Relaxed surfaces of NaCa12Sn4SbTe18 (P4mm)

Miller indices refer to the conventional cell with roughly a = 13.6 Å, c = 6.4 Å. A slab's termination, or an adsorbate's site, needn't be the most stable one. Unless it was free, the lattice is the bulk crystal's, which may come from another functional.

A (110) slab (24 Ca, 2 Na, 2 Sb, 8 Sn and 36 Te atoms), relaxed in r2SCAN:
72
Lattice="6.362 0 0 0 19.2072 0 0 0 31.1925" pbc="T T F"
Te 0.009 0 7.31
Te 0.006 6.341 7.525
Te 0.006 12.867 7.525
Te 3.188 3.197 7.558
Te 3.188 16.01 7.558
Ca 3.19 0 7.746
Ca 0.007 3.09 7.74
Ca 3.186 6.312 7.739
Sn 0.018 9.604 7.736
Te 3.173 9.604 7.709
Ca 3.186 12.895 7.739
Ca 0.007 16.118 7.74
Na 0.011 0 10.578
Sn 0.01 6.315 10.644
Sn 0.01 12.893 10.644
Sb 3.187 9.604 10.69
Te 6.36 9.604 10.659
Te 3.192 0 10.836
Ca 3.189 3.115 10.768
Te 0.008 3.272 10.836
Te 3.176 6.489 10.823
Te 3.176 12.718 10.823
Te 0.008 15.935 10.836
Ca 3.189 16.093 10.768
Te 3.166 9.604 13.917
Ca 3.188 0 13.964
Ca 0.007 3.207 14.018
Te 3.188 3.202 13.973
Te 0.005 6.407 13.998
Ca 3.185 6.396 14.044
Te 0.005 12.8 13.998
Ca 3.185 12.812 14.044
Ca 0.007 16 14.018
Te 3.188 16.005 13.973
Te 0.009 0 14.075
Sn 0.037 9.604 14.139
Sn 0.037 0 17.054
Ca 3.185 3.208 17.149
Te 0.009 9.604 17.118
Ca 3.185 15.999 17.149
Te 0.005 3.197 17.195
Ca 0.007 6.396 17.174
Te 3.188 6.402 17.22
Ca 3.188 9.604 17.228
Ca 0.007 12.811 17.174
Te 3.188 12.805 17.22
Te 0.005 16.011 17.195
Te 3.166 0 17.276
Te 3.176 3.114 20.369
Te 0.008 6.331 20.357
Ca 3.189 6.489 20.425
Te 3.192 9.604 20.357
Ca 3.189 12.718 20.425
Te 0.008 12.876 20.357
Te 3.176 16.093 20.369
Sb 3.187 0 20.503
Te 6.36 0 20.534
Sn 0.01 3.289 20.548
Sn 0.01 15.918 20.548
Na 0.011 9.604 20.615
Ca 3.19 9.604 23.447
Sn 0.018 0 23.456
Te 3.173 0 23.484
Ca 3.186 3.291 23.454
Ca 0.007 6.514 23.452
Ca 0.007 12.693 23.452
Ca 3.186 15.916 23.454
Te 3.188 6.407 23.635
Te 3.188 12.8 23.635
Te 0.006 3.263 23.667
Te 0.006 15.944 23.667
Te 0.009 9.604 23.883

A (001) slab (24 Ca, 2 Na, 2 Sb, 8 Sn and 36 Te atoms), relaxed in r2SCAN with the first 36 atoms held:
72
Lattice="13.5816 0 0 0 13.5816 0 0 0 24.5851" pbc="T T F"
Te 6.791 6.791 10.611
Na 0 0 10.713
Ca 4.498 0 10.702
Ca 9.083 0 10.702
Te 6.791 2.248 10.698
Te 2.322 2.322 10.709
Te 11.259 2.322 10.709
Ca 0 4.498 10.702
Sn 4.49 4.49 10.708
Sn 9.092 4.49 10.708
Te 2.248 6.791 10.698
Te 11.334 6.791 10.698
Ca 0 9.083 10.702
Sn 4.49 9.092 10.708
Sn 9.092 9.092 10.708
Te 2.322 11.259 10.709
Te 6.791 11.334 10.698
Te 11.259 11.259 10.709
Te 0 0 13.895
Te 4.52 0 13.883
Te 9.062 0 13.883
Ca 2.211 2.211 13.89
Ca 6.791 2.238 13.878
Ca 11.371 2.211 13.89
Te 0 4.52 13.883
Te 4.575 4.575 13.872
Te 9.006 4.575 13.872
Ca 2.238 6.791 13.878
Ca 11.344 6.791 13.878
Te 4.575 9.006 13.872
Te 9.006 9.006 13.872
Te 0 9.062 13.883
Ca 6.791 11.344 13.878
Ca 2.211 11.371 13.89
Ca 11.371 11.371 13.89
Sb 6.791 6.791 14.105
Te 0 0 7.336
Te 4.515 0 7.425
Te 9.066 0 7.425
Te 0 4.515 7.425
Te 0 9.066 7.425
Te 4.552 4.552 7.537
Te 9.03 4.552 7.537
Te 4.552 9.03 7.537
Te 9.03 9.03 7.537
Ca 2.209 2.209 7.647
Ca 6.791 2.224 7.643
Ca 11.372 2.209 7.647
Ca 2.224 6.791 7.643
Ca 11.358 6.791 7.643
Ca 2.209 11.372 7.647
Ca 6.791 11.358 7.643
Ca 11.372 11.372 7.647
Sb 6.791 6.791 7.823
Te 6.791 6.791 16.832
Sn 4.422 4.422 16.903
Sn 9.16 4.422 16.903
Sn 4.422 9.16 16.903
Sn 9.16 9.16 16.903
Na 0 0 16.982
Ca 4.521 0 16.961
Ca 9.06 0 16.961
Te 6.791 2.221 17.035
Ca 0 4.521 16.961
Te 2.221 6.791 17.035
Te 11.361 6.791 17.035
Ca 0 9.06 16.961
Te 6.791 11.361 17.035
Te 2.304 2.304 17.065
Te 11.278 2.304 17.065
Te 2.304 11.278 17.065
Te 11.278 11.278 17.065

A (210) slab (24 Ca, 2 Na, 2 Sb, 8 Sn and 36 Te atoms), relaxed in r2SCAN with the first 24 atoms held:
72
Lattice="6.362 0 0 0 30.3693 0 0 0 26.2439" pbc="T T F"
Ca 0.003 8.086 11.598
Te 3.183 8.095 11.618
Te 3.172 18.157 11.602
Sn 0.008 18.272 11.641
Ca 0.003 28.319 11.637
Te 3.183 28.338 11.627
Ca 3.178 1.001 12.613
Te 6.36 1.005 12.622
Ca 3.178 11.112 12.648
Te 6.36 11.121 12.643
Te 0.009 21.18 12.61
Ca 3.19 21.33 12.66
Sn 0.008 4.066 13.598
Te 3.172 14.194 13.584
Na 0.014 24.295 13.649
Te 3.195 24.295 13.649
Te 3.172 4.028 13.713
Sn 0.008 14.156 13.699
Ca 3.178 7.109 14.649
Ca 3.19 27.261 14.637
Te 6.36 7.1 14.654
Ca 3.178 17.221 14.684
Te 6.36 17.216 14.675
Te 0.009 27.411 14.687
Te 3.23 6.291 7.329
Na 0.049 6.311 7.424
Te 3.142 16.218 7.634
Te 3.127 26.496 7.594
Sn 0.292 26.582 7.711
Sn 0.079 16.449 7.777
Te 6.356 19.281 8.527
Ca 3.2 9.011 8.602
Te 6.349 29.418 8.592
Te 0.024 9.238 8.653
Ca 3.157 29.346 8.701
Ca 3.173 19.25 8.759
Te 3.199 2.033 9.587
Te 3.139 12.212 9.62
Te 3.186 22.234 9.56
Ca 0.02 1.978 9.735
Sn 0.091 11.939 9.745
Ca 0.005 22.286 9.758
Ca 3.214 5.129 10.093
Sb 3.218 15.156 10.274
Te 6.337 15.249 10.438
Ca 3.167 25.3 10.493
Te 6.359 25.346 10.459
Te 0.029 5.038 10.68
Te 3.191 0.068 15.72
Te 3.202 10.163 15.718
Te 3.186 20.249 15.728
Ca 0.022 10.149 15.805
Ca 0.005 20.334 15.875
Sn 0.001 30.21 15.931
Sb 3.489 3.088 16.415
Ca 3.184 13.263 16.461
Ca 3.19 23.368 16.521
Te 0.004 13.186 16.612
Te 6.257 3.057 16.711
Te 0.009 23.252 16.909
Sn 0.09 6.228 17.534
Te 3.094 6 17.627
Ca 0.003 16.24 17.596
Ca 0.007 26.261 17.551
Te 3.189 26.246 17.725
Te 3.183 16.035 17.75
Ca 3.217 8.877 18.495
Ca 3.185 18.96 18.522
Ca 3.189 29.112 18.511
Te 0.053 9.084 18.761
Te 0.004 19.062 18.828
Te 0.009 29.224 18.803
